Relaxed structures: Ba3Zn2P4

In Ba3Zn2P4, a fraction x of the Zn atoms was replaced by Hg. Every composition used one cell of 9 atoms with 2 of these sites, and the atoms and the lattice relaxed.

Ba3Zn2P4 (C2/m), relaxed in AM05 (VASP):
{"group": "C2/m", "cell": {"a": 16.375, "b": 4.319, "c": 6.962, "beta": 113.89}, "sites": [["Ba", "2a", 0, 0, 0], ["Ba", "4i", 0.1451, 0, 0.5837], ["P", "4i", 0.0119, 0.5, 0.6694], ["P", "4i", 0.2055, 0, 0.1525], ["Zn", "4i", 0.1689, 0.5, 0.9579]]}

Ba3Zn2P4 (C2/m), relaxed in N12 (VASP):
{"group": "C2/m", "cell": {"a": 16.33, "b": 4.294, "c": 6.93, "beta": 114.04}, "sites": [["Ba", "2a", 0, 0, 0], ["Ba", "4i", 0.1445, 0, 0.5868], ["P", "4i", 0.0126, 0.5, 0.6691], ["P", "4i", 0.2053, 0, 0.1539], ["Zn", "4i", 0.1711, 0.5, 0.9607]]}

Ba3Zn2P4 (C2/m), relaxed in vdW-DF-C09 (SIESTA):
{"group": "C2/m", "cell": {"a": 16.359, "b": 4.329, "c": 6.937, "beta": 113.04}, "sites": [["Ba", "2a", 0, 0, 0], ["Ba", "4i", 0.1452, 0, 0.5808], ["P", "4i", 0.011, 0.5, 0.6725], ["P", "4i", 0.2059, 0, 0.1614], ["Zn", "4i", 0.1695, 0.5, 0.9613]]}

Ba3ZnHgP4 (Cm), relaxed in AM05 (VASP):
{"group": "Cm", "cell": {"a": 16.525, "b": 4.401, "c": 6.985, "beta": 113.04}, "sites": [["Ba", "2a", 0.0004, 0, 0.998], ["Ba", "2a", 0.1462, 0, 0.5811], ["Ba", "2a", 0.357, 0.5, 0.4126], ["Hg", "2a", 0.162, 0.5, 0.9652], ["P", "2a", 0.0037, 0.5, 0.6566], ["P", "2a", 0.2117, 0, 0.179], ["P", "2a", 0.2984, 0.5, 0.8428], ["P", "2a", 0.4893, 0, 0.3265], ["Zn", "2a", 0.3313, 0, 0.0382]]}

Ba3ZnHgP4 (Cm), relaxed in N12 (VASP):
{"group": "Cm", "cell": {"a": 16.474, "b": 4.374, "c": 6.966, "beta": 113.01}, "sites": [["Ba", "2a", 0.0002, 0, 0.9976], ["Ba", "2a", 0.1457, 0, 0.5813], ["Ba", "2a", 0.3582, 0.5, 0.4099], ["Hg", "2a", 0.1638, 0.5, 0.9678], ["P", "2a", 0.0047, 0.5, 0.6558], ["P", "2a", 0.2117, 0, 0.1837], ["P", "2a", 0.2988, 0.5, 0.8421], ["P", "2a", 0.4889, 0, 0.327], ["Zn", "2a", 0.328, 0, 0.0349]]}

Ba3ZnHgP4 (Cm), relaxed in r2SCAN (VASP):
{"group": "Cm", "cell": {"a": 16.735, "b": 4.451, "c": 7.054, "beta": 112.91}, "sites": [["Ba", "2a", 0.1431, 0, 0.5839], ["Ba", "2a", 0.3539, 0.5, 0.4207], ["Ba", "2a", 0.4995, 0.5, 0.0017], ["Hg", "2a", 0.3379, 0, 0.034], ["P", "2a", 0.011, 0.5, 0.6727], ["P", "2a", 0.2012, 0, 0.158], ["P", "2a", 0.288, 0.5, 0.8215], ["P", "2a", 0.4961, 0, 0.3449], ["Zn", "2a", 0.1694, 0.5, 0.9626]]}

Ba3ZnHgP4 (Cm), relaxed in vdW-DF-C09 (SIESTA):
{"group": "Cm", "cell": {"a": 16.464, "b": 4.413, "c": 6.957, "beta": 112.42}, "sites": [["Ba", "2a", 0.0005, 0, 0.9992], ["Ba", "2a", 0.1463, 0, 0.5796], ["Ba", "2a", 0.3565, 0.5, 0.4149], ["Hg", "2a", 0.1622, 0.5, 0.966], ["P", "2a", 0.0029, 0.5, 0.6611], ["P", "2a", 0.2118, 0, 0.1846], ["P", "2a", 0.2975, 0.5, 0.8346], ["P", "2a", 0.4909, 0, 0.3247], ["Zn", "2a", 0.3315, 0, 0.0354]]}

Ba3Hg2P4 (C2/m), relaxed in r2SCAN (VASP):
{"group": "C2/m", "cell": {"a": 16.937, "b": 4.529, "c": 7.072, "beta": 112.44}, "sites": [["Ba", "2a", 0, 0, 0], ["Ba", "4i", 0.1437, 0, 0.5861], ["Hg", "4i", 0.1622, 0.5, 0.9774], ["P", "4i", 0.0032, 0.5, 0.6594], ["P", "4i", 0.2063, 0, 0.1851]]}
